Relaxed point defects in SiAl6Zn3P4Se8 (I-4)

Each is one defect in a periodic cell, named by the atoms that it adds and removes. Nearby atoms may have rearranged, and its site needn't be the most stable one. Unless it was free, the lattice is the bulk crystal's, which may come from another functional.

Al in place of one Se atom (Al25P16Se31Si4Zn12, charge +1), relaxed in r2SCAN:
88
Lattice="0 10.9606 0 10.9606 5.4803 0 2.7401 -2.7401 -16.3682" pbc="T T T"
Si 8.242 8.212 -16.365
Al 5.489 5.401 -16.321
P 6.968 1.389 -15.161
P 4.139 -1.464 -15.125
P 9.575 4.044 -15.087
P 6.888 6.893 -15.07
P 12.364 6.906 -15.069
P 4.135 3.92 -14.987
P 9.608 9.508 -15.047
P 12.398 12.343 -15.039
Zn 2.575 -0.234 -14.003
Zn 8.216 5.458 -13.779
Zn 8.274 10.974 -13.805
Al 10.958 2.715 -13.718
Zn 2.774 5.386 -13.735
Al 5.483 8.194 -13.703
Al 5.551 2.449 -13.642
Al 10.993 8.202 -13.632
Se 6.7 4.152 -12.303
Se 12.211 4.217 -12.265
Se 6.721 9.711 -12.278
Se 4.204 6.809 -12.238
Se 9.637 6.799 -12.237
Se 12.375 9.502 -12.185
Se 9.69 12.283 -12.231
Al 4.816 1.055 -11.443
Al 8.222 2.829 -11.057
Al 2.72 8.241 -11.029
Al 8.194 8.244 -10.972
Al 2.816 2.576 -10.731
Se 4.086 9.807 -9.753
Se 6.728 1.444 -9.706
Se 6.799 6.805 -9.67
Se 9.565 9.724 -9.683
Se 12.303 12.338 -9.656
Se 9.564 4.215 -9.65
Se 4.074 4.294 -9.582
Se 12.147 6.804 -9.525
Al 2.646 0.062 -8.16
Al 8.191 5.523 -8.181
Zn 5.47 8.252 -8.23
Al 8.157 10.966 -8.231
Zn 10.925 13.747 -8.196
Zn 5.381 2.901 -8.114
Al 2.69 5.572 -8.146
Zn 10.859 8.306 -8.117
Se 6.873 9.607 -6.773
Se 9.449 12.376 -6.789
Se 4.023 1.405 -6.738
Se 6.915 4.137 -6.703
Se 1.391 4.157 -6.717
Se 9.472 6.884 -6.688
Se 4.027 6.96 -6.725
Se 1.428 9.562 -6.719
Al 5.469 5.541 -5.394
Al 10.954 5.489 -5.396
Al 5.457 10.983 -5.39
Al 10.898 11.001 -5.403
Se 4.061 4.034 -4.152
Se 1.41 6.955 -4.16
Se 6.928 12.423 -4.155
Se 1.438 1.453 -4.125
Se 9.543 3.999 -4.148
Se 6.914 6.974 -4.124
Se 4.044 9.495 -4.144
Se 9.515 9.497 -4.136
Al 5.5 2.742 -2.718
Zn 8.238 5.471 -2.656
Al 5.476 8.238 -2.689
Al 10.962 8.215 -2.701
Al 10.966 13.691 -2.693
Zn 2.735 5.492 -2.649
Zn 2.746 10.934 -2.605
Zn 8.227 10.963 -2.614
P 1.327 4.131 -1.335
P 6.841 4.12 -1.345
P 4.173 6.818 -1.329
P 9.661 6.794 -1.319
P 1.342 9.56 -1.293
P 6.807 9.618 -1.31
P 4.201 12.282 -1.335
P 9.67 12.288 -1.301
Al 2.786 2.739 -0.062
Si 5.523 5.473 -0.066
Si 0.036 5.463 -0.003
Al 8.23 8.203 -0.025
Si 0.014 10.907 -0.027
Al 8.243 13.686 -0.004

Al in place of one Se atom (Al25P16Se31Si4Zn12, charge +3), relaxed in r2SCAN:
88
Lattice="0 10.9606 0 10.9606 5.4803 0 2.7401 -2.7401 -16.3682" pbc="T T T"
Al 10.953 10.951 -16.364
P 4.068 -1.436 -15.099
P 6.868 1.409 -15.098
P 6.893 6.875 -15.087
P 12.329 6.911 -15.076
P 9.549 9.512 -15.06
P 12.355 12.372 -15.052
P 4.051 4.045 -15.046
P 9.559 4.036 -15.048
Zn 2.625 -0.09 -13.863
Al 5.53 2.766 -13.757
Zn 8.214 5.458 -13.771
Al 5.424 8.137 -13.792
Zn 8.299 11.051 -13.841
Al 10.98 2.737 -13.675
Zn 2.729 5.487 -13.734
Al 10.948 8.213 -13.678
Se 4.098 1.335 -12.301
Se 6.794 9.58 -12.315
Se 6.71 4.16 -12.238
Se 12.228 4.212 -12.23
Se 4.239 6.803 -12.243
Se 9.665 6.773 -12.236
Se 12.223 9.644 -12.216
Se 9.705 12.234 -12.225
Al 8.164 2.679 -11.079
Al 3.014 8.5 -11.036
Al 2.663 2.778 -10.891
Al 8.265 8.16 -10.911
Al 5.029 10.507 -10.835
Se 9.507 4.07 -9.669
Se 4.116 4.194 -9.659
Se 6.807 6.734 -9.655
Se 1.615 7.065 -9.652
Se 9.61 9.672 -9.657
Se 6.703 1.199 -9.632
Se 12.254 6.722 -9.641
Al 8.216 5.411 -8.176
Al 2.755 5.544 -8.202
Al 8.243 10.91 -8.153
Zn 10.967 13.7 -8.23
Zn 5.417 2.822 -8.15
Zn 10.904 8.249 -8.137
Al 2.397 0.359 -7.791
Zn 5.812 7.902 -7.84
Se 1.433 4.138 -6.779
Se 9.515 12.363 -6.773
Se 4.085 1.43 -6.656
Se 6.907 4.059 -6.71
Se 9.494 6.832 -6.739
Se 4.035 6.866 -6.659
Se 1.398 9.563 -6.662
Se 6.927 9.614 -6.667
Al 10.937 10.96 -5.393
Al 5.47 5.438 -5.322
Al 10.885 5.467 -5.305
Al 5.458 10.939 -5.273
Se 1.395 1.455 -4.124
Se 4.02 3.983 -4.114
Se 9.477 3.972 -4.111
Se 1.407 6.941 -4.143
Se 6.905 6.927 -4.121
Se 4.015 9.458 -4.117
Se 9.515 9.485 -4.15
Se 6.911 12.422 -4.116
Al 5.472 2.733 -2.67
Al 5.471 8.2 -2.674
Al 10.935 8.227 -2.681
Al 10.942 13.681 -2.679
Zn 2.718 5.482 -2.622
Zn 8.212 5.465 -2.596
Zn 2.716 10.945 -2.607
Zn 8.226 10.94 -2.606
P 1.297 4.142 -1.314
P 6.789 4.127 -1.298
P 4.151 6.806 -1.309
P 9.631 6.813 -1.308
P 1.298 9.599 -1.31
P 6.789 9.605 -1.316
P 4.155 12.283 -1.318
P 9.631 12.29 -1.301
Al 2.723 2.727 -0.041
Si 5.481 5.48 -0.014
Al 2.723 8.197 -0.009
Al 8.199 8.205 -0.007
Si 5.474 10.947 -0.023
Si 10.944 10.952 -0.007
Si 10.938 16.419 -0.019

Al in place of one Se atom (Al25P16Se31Si4Zn12, charge -1), loosely relaxed in r2SCAN:
88
Lattice="0 10.9606 0 10.9606 5.4803 0 2.7401 -2.7401 -16.3682" pbc="T T T"
Si 8.24 8.207 -16.357
Al 5.488 -0.009 -16.349
Si 2.777 2.712 -16.316
Al 5.492 5.434 -16.342
Al 11.015 5.467 -16.345
P 4.049 -1.483 -15.126
P 6.956 1.436 -15.134
P 9.585 4.033 -15.09
P 6.895 6.894 -15.056
P 12.381 12.335 -15.064
P 4.144 3.991 -15.006
P 12.431 6.843 -15.016
P 9.602 9.502 -15.048
Zn 8.283 5.496 -13.766
Zn 8.233 10.956 -13.804
Al 10.939 2.677 -13.707
Zn 2.766 5.415 -13.733
Al 5.439 8.212 -13.721
Al 11.042 8.204 -13.662
Zn 2.827 -0.126 -13.644
Al 5.624 2.647 -13.61
Se 6.826 4.263 -12.256
Se 6.705 9.686 -12.288
Al 4.266 1.103 -12.175
Se 12.114 4.118 -12.248
Se 4.182 6.818 -12.227
Se 9.687 6.846 -12.224
Se 12.299 9.604 -12.197
Se 9.648 12.246 -12.237
Al 8.22 2.794 -11.004
Al 2.673 8.244 -11.004
Al 8.197 8.27 -10.986
Al 2.816 2.653 -10.832
Se 6.786 1.373 -9.675
Se 4.055 9.735 -9.684
Se 9.584 4.205 -9.618
Se 4.099 4.275 -9.556
Se 6.822 6.828 -9.64
Se 9.573 9.704 -9.639
Se 12.289 12.292 -9.619
Se 12.2 6.831 -9.526
Al 2.67 0.048 -8.163
Zn 5.452 2.818 -8.175
Al 8.2 5.516 -8.174
Zn 5.441 8.264 -8.216
Al 8.169 11.005 -8.215
Zn 10.931 13.726 -8.179
Al 2.713 5.546 -8.134
Zn 10.871 8.268 -8.117
Se 6.895 9.6 -6.758
Se 4.037 1.405 -6.728
Se 1.401 4.13 -6.709
Se 6.916 4.126 -6.709
Se 4.028 6.942 -6.694
Se 9.467 6.877 -6.666
Se 1.432 9.566 -6.707
Se 9.478 12.365 -6.737
Al 5.468 5.517 -5.397
Al 10.956 5.481 -5.393
Al 5.471 10.977 -5.402
Al 10.923 10.978 -5.395
Se 1.433 1.454 -4.123
Se 4.066 4.021 -4.13
Se 9.554 3.988 -4.138
Se 1.428 6.924 -4.14
Se 6.91 6.955 -4.127
Se 4.064 9.504 -4.127
Se 9.529 9.491 -4.12
Se 6.917 12.414 -4.128
Al 5.494 2.733 -2.685
Zn 8.247 5.466 -2.651
Al 5.489 8.23 -2.676
Al 10.972 8.212 -2.673
Al 10.975 13.66 -2.683
Zn 2.746 5.47 -2.603
Zn 2.75 10.944 -2.595
Zn 8.227 10.944 -2.593
P 1.329 4.125 -1.297
P 6.855 4.115 -1.347
P 4.184 6.816 -1.319
P 9.657 6.794 -1.321
P 1.339 9.555 -1.328
P 6.813 9.599 -1.286
P 4.182 12.294 -1.299
P 9.675 12.262 -1.29
Si 5.533 5.461 -0.057
Si 0.015 10.899 -0.037
Al 8.245 13.666 -0.003

Al in place of one Se atom (Al25P16Se31Si4Zn12, charge +2, atomic moments summing to 0.4 μB), relaxed in r2SCAN:
88
Lattice="0 10.9606 0 10.9606 5.4803 0 2.7401 -2.7401 -16.3682" pbc="T T T"
Al 5.484 5.425 -16.328
P 4.11 -1.452 -15.131
P 6.92 1.4 -15.129
P 9.557 4.054 -15.077
P 6.877 6.912 -15.059
P 12.346 6.915 -15.071
P 9.59 9.522 -15.051
P 4.111 3.947 -14.988
P 12.38 12.356 -15.049
Zn 2.524 -0.247 -14.013
Zn 8.212 5.477 -13.777
Zn 8.274 11.003 -13.819
Al 10.948 2.724 -13.723
Zn 2.759 5.421 -13.75
Al 5.446 8.208 -13.719
Al 5.552 2.57 -13.639
Al 10.968 8.207 -13.645
Se 6.714 4.168 -12.26
Se 12.191 4.221 -12.257
Se 6.67 9.769 -12.279
Se 4.201 6.813 -12.243
Se 9.6 6.837 -12.227
Se 12.392 9.491 -12.203
Se 9.696 12.272 -12.237
Al 5 0.787 -11.361
Al 8.256 2.823 -11.046
Al 2.708 8.239 -11.041
Al 8.175 8.27 -10.936
Al 2.844 2.599 -10.81
Se 6.78 1.426 -9.668
Se 6.793 6.808 -9.668
Se 9.583 9.718 -9.678
Se 4.097 9.789 -9.735
Se 12.314 12.326 -9.666
Se 4.129 4.237 -9.622
Se 9.583 4.214 -9.648
Se 12.228 6.772 -9.599
Al 2.706 5.531 -8.184
Al 8.198 5.519 -8.182
Zn 5.499 8.238 -8.189
Zn 10.909 8.268 -8.16
Al 8.198 10.94 -8.183
Zn 10.932 13.73 -8.192
Al 2.663 0.058 -8.135
Zn 5.394 2.869 -8.084
Se 4.027 6.922 -6.753
Se 9.467 12.376 -6.765
Se 4.018 1.408 -6.715
Se 1.413 4.128 -6.745
Se 6.92 4.135 -6.704
Se 9.502 6.886 -6.721
Se 1.429 9.561 -6.722
Se 6.886 9.597 -6.746
Al 5.466 5.531 -5.384
Al 10.954 5.49 -5.389
Al 5.462 10.984 -5.373
Al 10.922 10.981 -5.409
Se 4.044 4.032 -4.151
Se 1.413 6.954 -4.165
Se 1.438 1.457 -4.124
Se 9.534 4.005 -4.146
Se 6.911 6.979 -4.134
Se 4.041 9.496 -4.145
Se 9.518 9.496 -4.144
Se 6.921 12.435 -4.145
Al 5.487 2.754 -2.712
Zn 8.224 5.482 -2.656
Al 5.471 8.237 -2.692
Al 10.955 8.216 -2.705
Al 10.96 13.689 -2.699
Zn 2.728 5.496 -2.649
Zn 2.741 10.937 -2.607
Zn 8.227 10.964 -2.622
P 1.316 4.138 -1.335
P 6.817 4.139 -1.333
P 4.16 6.824 -1.323
P 9.643 6.808 -1.322
P 1.328 9.57 -1.296
P 6.795 9.627 -1.315
P 4.186 12.293 -1.332
P 9.66 12.292 -1.302
Al 2.762 2.744 -0.064
Si 0.023 5.466 -0.008
Si 5.496 5.487 -0.048
Al 8.209 8.211 -0.029
Si 5.489 10.962 -0.002
Al 8.229 13.696 -0.013
Si 10.952 16.397 -0.04

Al in place of one P atom (Al25P15Se32Si4Zn12, charge -2), relaxed in r2SCAN:
88
Lattice="0 10.9606 0 10.9606 5.4803 0 2.7401 -2.7401 -16.3682" pbc="T T T"
P 6.902 1.471 -15.101
P 4.079 4.069 -15.067
P 9.636 4.051 -15.074
P 12.314 6.983 -15.074
P 9.501 9.549 -15.071
P 12.326 12.333 -15.092
Al 4.046 -1.37 -14.964
P 6.92 6.855 -15.049
Zn 8.279 5.447 -13.78
Zn 2.753 5.517 -13.754
Zn 8.154 10.963 -13.76
Zn 2.648 0.054 -13.721
Al 5.469 2.729 -13.708
Al 10.999 2.71 -13.689
Al 10.932 8.27 -13.711
Al 5.504 8.171 -13.637
Se 6.775 4.164 -12.264
Se 9.667 12.255 -12.254
Se 4.19 1.366 -12.2
Se 9.727 6.786 -12.248
Se 6.818 9.608 -12.172
Se 12.223 9.677 -12.244
Se 12.152 4.14 -12.146
Se 4.22 6.696 -12.139
Al 8.226 2.735 -10.998
Al 2.745 2.787 -10.98
Al 2.735 8.19 -11.011
Al 8.284 8.212 -10.962
Se 4.115 9.642 -9.659
Se 6.845 1.303 -9.642
Se 4.125 4.189 -9.6
Se 9.586 4.171 -9.625
Se 6.873 6.78 -9.632
Se 12.337 6.796 -9.643
Se 9.649 9.648 -9.607
Se 12.313 12.257 -9.621
Al 2.748 -0.008 -8.203
Zn 5.483 2.735 -8.182
Al 2.731 5.486 -8.169
Al 8.219 5.471 -8.164
Zn 5.483 8.218 -8.211
Zn 10.986 8.202 -8.162
Al 8.23 10.956 -8.196
Zn 10.965 13.702 -8.185
Se 4.053 1.367 -6.734
Se 1.45 4.085 -6.708
Se 6.905 4.097 -6.714
Se 4.047 6.875 -6.734
Se 9.532 6.856 -6.716
Se 1.438 9.589 -6.736
Se 6.918 9.572 -6.747
Se 9.529 12.335 -6.736
Al 5.458 5.479 -5.389
Al 10.972 5.483 -5.372
Al 10.958 10.947 -5.393
Al 5.493 10.952 -5.392
Se 1.429 6.954 -4.19
Se 6.884 6.958 -4.167
Se 6.936 12.423 -4.162
Se 1.436 1.463 -4.116
Se 4.054 4 -4.13
Se 9.537 4.01 -4.146
Se 4.063 9.494 -4.141
Se 9.534 9.482 -4.143
Al 5.498 2.713 -2.688
Zn 8.193 5.496 -2.653
Al 5.483 8.226 -2.682
Al 10.96 8.219 -2.657
Al 10.973 13.678 -2.706
Zn 2.739 5.507 -2.634
Zn 2.738 10.942 -2.583
Zn 8.224 10.949 -2.62
P 9.605 6.807 -1.361
P 6.8 4.138 -1.332
P 1.316 4.19 -1.345
P 4.178 6.827 -1.313
P 1.306 9.568 -1.344
P 6.803 9.614 -1.312
P 4.189 12.296 -1.332
P 9.635 12.308 -1.325
Al 2.756 2.773 -0.005
Si 5.52 5.502 0.001
Al 2.743 8.23 -0.006
Al 8.265 8.228 -0.016
Si 5.461 10.943 -0.005
Si 10.959 10.977 -0.013
Al 8.187 13.682 0
Si 10.947 16.43 -0.01

Al in place of one Zn atom (Al25P16Se32Si4Zn11, charge +1), relaxed in r2SCAN:
88
Lattice="0 10.9606 0 10.9606 5.4803 0 2.7401 -2.7401 -16.3682" pbc="T T T"
P 4.081 -1.427 -15.067
P 6.879 1.428 -15.065
P 4.079 4.049 -15.062
P 9.564 4.053 -15.061
P 6.878 6.906 -15.067
P 12.358 6.903 -15.06
P 9.559 9.535 -15.061
P 12.359 12.387 -15.06
Zn 2.742 -0.004 -13.76
Zn 2.74 5.474 -13.76
Zn 8.218 5.477 -13.762
Zn 8.217 10.961 -13.76
Al 5.477 2.736 -13.685
Al 10.959 2.737 -13.682
Al 5.479 8.219 -13.695
Al 10.959 8.22 -13.686
Se 4.205 1.301 -12.235
Se 6.75 4.175 -12.242
Se 12.241 4.171 -12.231
Se 4.216 6.782 -12.237
Se 9.677 6.791 -12.233
Se 12.237 9.648 -12.239
Se 6.742 9.656 -12.238
Se 9.679 12.27 -12.237
Al 2.742 2.735 -10.982
Al 8.213 2.744 -10.983
Al 2.724 8.184 -11.004
Al 8.232 8.253 -11.002
Se 4.131 4.181 -9.651
Se 6.826 1.303 -9.646
Se 9.591 4.193 -9.644
Se 6.815 6.821 -9.606
Se 12.328 6.758 -9.648
Se 4.141 9.62 -9.611
Se 9.618 9.653 -9.643
Se 12.3 12.262 -9.647
Zn 5.475 2.743 -8.184
Al 2.721 5.467 -8.222
Al 8.238 5.471 -8.151
Al 5.477 8.221 -8.186
Zn 10.981 8.207 -8.188
Al 8.237 10.974 -8.222
Zn 10.942 13.706 -8.187
Al 2.722 0.009 -8.15
Se 4.084 6.879 -6.762
Se 6.874 9.561 -6.765
Se 4.041 1.388 -6.721
Se 1.446 4.108 -6.733
Se 6.916 4.094 -6.724
Se 9.533 6.873 -6.72
Se 1.424 9.567 -6.722
Se 9.51 12.332 -6.73
Al 5.518 5.474 -5.356
Al 10.96 5.48 -5.372
Al 5.441 10.967 -5.357
Al 10.96 10.961 -5.386
Se 1.434 1.471 -4.128
Se 4.053 4.024 -4.138
Se 9.526 4.008 -4.129
Se 1.437 6.948 -4.138
Se 6.926 6.96 -4.124
Se 4.037 9.477 -4.126
Se 9.526 9.491 -4.139
Se 6.908 12.414 -4.137
Al 5.479 2.739 -2.687
Al 5.481 8.219 -2.673
Al 10.957 8.22 -2.685
Al 10.963 13.699 -2.686
Zn 2.739 5.484 -2.611
Zn 8.228 5.475 -2.605
Zn 2.736 10.963 -2.609
Zn 8.227 10.956 -2.612
P 1.313 4.138 -1.312
P 6.795 4.134 -1.311
P 4.165 6.821 -1.304
P 9.646 6.823 -1.306
P 1.315 9.617 -1.309
P 6.797 9.62 -1.308
P 4.165 12.304 -1.31
P 9.646 12.303 -1.309
Al 2.738 2.742 -0.003
Si 5.483 5.479 -0.002
Al 2.736 8.219 0
Al 8.22 8.22 0
Si -0.001 10.958 -0.002
Si 5.481 10.961 -0.002
Si 10.958 10.957 -0.002
Al 8.221 13.7 0.001

Si in place of one Se atom (Al24P16Se31Si5Zn12, charge -2), relaxed in r2SCAN:
88
Lattice="0 10.9606 0 10.9606 5.4803 0 2.7401 -2.7401 -16.3682" pbc="T T T"
Al 5.467 5.465 -16.362
Al 10.981 5.494 -16.357
Si 8.21 8.225 -16.363
Al 10.958 10.96 -16.366
Al 5.466 0.018 -16.32
Si 2.739 2.748 -16.348
P 4.029 -1.402 -15.052
P 6.864 1.478 -15.068
P 4.097 4.043 -15.064
P 9.571 4.056 -15.081
P 6.865 6.912 -15.066
P 12.37 6.901 -15.058
P 9.549 9.544 -15.06
P 12.356 12.387 -15.073
Zn 2.726 5.449 -13.769
Zn 8.219 5.473 -13.761
Zn 8.175 10.985 -13.771
Al 10.955 2.736 -13.68
Al 5.444 8.24 -13.695
Al 10.986 8.239 -13.691
Zn 2.891 0.182 -13.601
Al 5.365 2.637 -13.558
Se 6.763 4.21 -12.267
Se 12.211 4.156 -12.26
Se 4.188 6.794 -12.25
Se 9.719 6.775 -12.264
Se 6.777 9.61 -12.24
Se 12.231 9.659 -12.243
Se 9.657 12.268 -12.246
Si 4.426 1.072 -12.079
Al 2.892 2.616 -11.157
Al 8.178 2.761 -11.014
Al 2.713 8.233 -11.001
Al 8.247 8.189 -10.995
Se 6.844 1.302 -9.637
Se 4.093 4.201 -9.649
Se 9.586 4.171 -9.644
Se 6.841 6.784 -9.634
Se 12.32 6.823 -9.644
Se 4.11 9.63 -9.625
Se 9.601 9.652 -9.64
Se 12.307 12.267 -9.638
Al 2.715 0.027 -8.226
Zn 5.446 2.771 -8.242
Al 2.742 5.475 -8.197
Al 8.212 5.471 -8.188
Zn 5.457 8.21 -8.181
Zn 10.974 8.211 -8.198
Al 8.227 10.973 -8.192
Zn 10.957 13.709 -8.197
Se 4.045 1.386 -6.749
Se 1.43 4.103 -6.721
Se 6.903 4.087 -6.731
Se 4.033 6.856 -6.703
Se 9.513 6.862 -6.726
Se 1.434 9.588 -6.738
Se 6.913 9.584 -6.734
Se 9.531 12.349 -6.719
Al 5.477 5.472 -5.396
Al 10.962 5.484 -5.407
Al 5.474 10.97 -5.415
Al 10.962 10.961 -5.395
Se 1.425 1.471 -4.13
Se 4.052 4.006 -4.124
Se 9.542 4.014 -4.136
Se 1.429 6.939 -4.122
Se 6.903 6.945 -4.131
Se 4.056 9.506 -4.132
Se 9.534 9.494 -4.125
Se 6.901 12.421 -4.123
Al 5.476 2.735 -2.671
Al 5.477 8.226 -2.683
Al 10.966 8.226 -2.672
Al 10.963 13.697 -2.679
Zn 2.748 5.476 -2.599
Zn 8.23 5.48 -2.618
Zn 2.741 10.969 -2.608
Zn 8.221 10.958 -2.605
P 1.315 4.144 -1.301
P 6.808 4.135 -1.322
P 4.171 6.83 -1.312
P 9.647 6.823 -1.314
P 1.321 9.611 -1.321
P 6.79 9.619 -1.304
P 4.15 12.316 -1.291
P 9.643 12.304 -1.308
Si 5.483 5.473 -0.005
Si 0.013 10.963 -0.001

Si in place of one Se atom (Al24P16Se31Si5Zn12, charge -1, atomic moments summing to 0.4 μB), relaxed in r2SCAN:
88
Lattice="0 10.9606 0 10.9606 5.4803 0 2.7401 -2.7401 -16.3682" pbc="T T T"
Al 5.482 5.461 -16.362
Al 10.992 5.482 -16.361
Si 8.231 8.214 -16.363
Al 5.48 -0.001 -16.346
Si 2.763 2.723 -16.338
P 4.055 -1.449 -15.085
P 6.914 1.438 -15.096
P 9.585 4.042 -15.086
P 6.887 6.898 -15.065
P 9.581 9.522 -15.058
P 12.368 12.361 -15.069
P 4.117 4.032 -15.047
P 12.393 6.874 -15.041
Zn 2.748 5.444 -13.75
Zn 8.261 5.482 -13.77
Zn 8.22 10.958 -13.776
Zn 2.819 -0.018 -13.665
Al 10.953 2.707 -13.694
Al 5.457 8.215 -13.704
Al 11.004 8.216 -13.676
Al 5.523 2.683 -13.631
Si 4.187 1.264 -12.278
Se 12.179 4.146 -12.258
Se 6.798 4.222 -12.263
Se 6.737 9.654 -12.267
Se 4.194 6.798 -12.237
Se 9.696 6.804 -12.24
Se 12.246 9.651 -12.228
Se 9.665 12.257 -12.24
Al 2.795 2.684 -10.958
Al 8.211 2.768 -10.999
Al 2.705 8.232 -10.999
Al 8.215 8.234 -10.993
Se 6.812 1.336 -9.662
Se 4.086 9.674 -9.655
Se 4.103 4.224 -9.61
Se 9.589 4.188 -9.632
Se 6.831 6.803 -9.645
Se 12.269 6.811 -9.592
Se 9.586 9.675 -9.643
Se 12.31 12.277 -9.628
Al 2.707 0.024 -8.188
Zn 5.45 2.775 -8.195
Al 2.728 5.499 -8.164
Al 8.207 5.496 -8.184
Zn 5.454 8.238 -8.199
Zn 10.931 8.239 -8.163
Al 8.194 10.985 -8.207
Zn 10.942 13.708 -8.184
Se 4.035 1.393 -6.727
Se 1.42 4.109 -6.711
Se 6.907 4.105 -6.728
Se 4.034 6.891 -6.71
Se 9.502 6.871 -6.705
Se 1.431 9.575 -6.725
Se 6.908 9.587 -6.745
Se 9.497 12.355 -6.729
Al 5.476 5.493 -5.399
Al 10.959 5.482 -5.398
Al 5.477 10.97 -5.406
Al 10.938 10.967 -5.4
Se 1.431 1.463 -4.126
Se 4.059 4.015 -4.131
Se 9.546 3.999 -4.135
Se 1.424 6.932 -4.134
Se 6.909 6.952 -4.131
Se 4.059 9.506 -4.129
Se 9.531 9.49 -4.124
Se 6.913 12.415 -4.122
Al 5.485 2.736 -2.683
Al 5.483 8.225 -2.684
Al 10.967 8.218 -2.676
Al 10.967 13.679 -2.682
Zn 2.747 5.477 -2.611
Zn 8.237 5.476 -2.638
Zn 2.745 10.959 -2.605
Zn 8.23 10.952 -2.599
P 1.327 4.133 -1.305
P 6.823 4.132 -1.333
P 4.178 6.821 -1.314
P 9.652 6.808 -1.317
P 1.324 9.594 -1.323
P 6.802 9.609 -1.302
P 4.171 12.303 -1.298
P 9.662 12.283 -1.292
Si 5.505 5.469 -0.025
Si 0.01 10.933 -0.015
Al 8.228 13.688 -0.006

Si in place of one Zn atom (Al24P16Se32Si5Zn11, charge +2), loosely relaxed in r2SCAN:
88
Lattice="0 10.9606 0 10.9606 5.4803 0 2.7401 -2.7401 -16.3682" pbc="T T T"
Si 8.225 8.219 -16.361
P 6.929 1.402 -15.061
P 9.511 4.079 -15.057
P 6.85 6.938 -15.052
P 9.593 9.504 -15.05
P 12.359 12.385 -15.05
P 4.055 -1.365 -15.036
P 4.085 4.059 -15.047
P 12.38 6.846 -15.041
Si 2.744 0.009 -13.779
Al 5.528 2.736 -13.747
Al 10.911 2.738 -13.746
Zn 2.739 5.48 -13.729
Zn 8.158 5.492 -13.722
Zn 8.28 10.948 -13.724
Al 5.507 8.249 -13.621
Al 10.932 8.189 -13.619
Se 12.321 4.267 -12.356
Se 4.129 1.212 -12.342
Se 6.705 4.131 -12.22
Se 4.208 6.81 -12.234
Se 9.657 6.759 -12.211
Se 12.229 9.634 -12.236
Se 6.783 9.68 -12.215
Se 9.734 12.307 -12.217
Al 2.651 2.726 -10.905
Al 8.22 2.74 -10.94
Al 2.825 8.237 -10.902
Al 8.221 8.222 -10.922
Se 6.819 1.299 -9.652
Se 4.116 4.142 -9.68
Se 9.621 4.183 -9.654
Se 12.321 12.297 -9.681
Se 12.281 6.735 -9.619
Se 6.827 6.771 -9.64
Se 4.161 9.712 -9.623
Se 9.617 9.671 -9.638
Zn 5.485 2.742 -8.169
Al 2.74 5.484 -8.209
Al 8.226 5.481 -8.179
Zn 5.497 8.221 -8.166
Zn 10.942 8.224 -8.159
Al 8.214 10.962 -8.179
Zn 10.955 13.703 -8.172
Al 2.74 0.001 -8.136
Se 4.046 1.401 -6.71
Se 1.443 4.106 -6.746
Se 6.928 4.088 -6.728
Se 4.039 6.861 -6.747
Se 9.517 6.862 -6.713
Se 1.442 9.554 -6.711
Se 6.924 9.577 -6.717
Se 9.513 12.358 -6.73
Al 5.481 5.477 -5.41
Al 10.96 5.469 -5.395
Al 5.484 10.962 -5.389
Al 10.964 10.975 -5.411
Se 1.433 1.469 -4.138
Se 4.048 4.014 -4.135
Se 9.531 3.995 -4.125
Se 6.912 6.948 -4.138
Se 1.433 6.964 -4.134
Se 4.053 9.491 -4.121
Se 9.539 9.496 -4.141
Se 6.915 12.43 -4.118
Al 5.477 2.743 -2.693
Zn 2.752 5.502 -2.654
Zn 8.209 5.464 -2.653
Al 5.488 8.216 -2.693
Al 10.964 8.221 -2.711
Al 10.963 13.696 -2.68
Zn 2.739 10.967 -2.638
Zn 8.231 10.956 -2.639
P 1.334 4.14 -1.327
P 6.805 4.132 -1.309
P 4.16 6.828 -1.307
P 9.633 6.82 -1.327
P 1.316 9.641 -1.294
P 6.806 9.628 -1.304
P 4.162 12.293 -1.3
P 9.652 12.276 -1.287
Al 2.781 2.785 -0.029
Si 0.058 5.485 -0.019
Si 5.483 5.479 -0.024
Si 10.911 5.472 -0.023
Al 2.741 8.232 0.001
Al 8.178 8.171 -0.031
Al 8.222 13.688 0.001
